Relaxed structures: KTaO3/Ba0.5Ca0.5TiO3 on SrTiO3(001)

Each layer is strained to the substrate's lattice, and an alloy is one ordered cell. In a superlattice, the layers' middles were held while the interfaces relaxed.

Bulk Ba0.5Ca0.5TiO3, strained in its (001) plane, started from a⁻a⁻c⁻ tilts (Ba0.5Ca0.5TiO3), relaxed in r2SCAN:
{"group": "P2/c", "cell": {"a": 5.524, "b": 5.524, "c": 7.853, "beta": 90.0}, "sites": [["Ba", "2e", 0, 0.4987, 0.25], ["Ca", "2f", 0.5, 0.007, 0.75], ["O", "2e", 0, 0.0157, 0.75], ["O", "2f", 0.5, 0.4696, 0.75], ["O", "4g", 0.256, 0.2442, 0.0108], ["O", "4g", 0.2568, 0.2434, 0.4892], ["Ti", "2a", 0, 0, 0], ["Ti", "2b", 0.5, 0.5, 0]]}
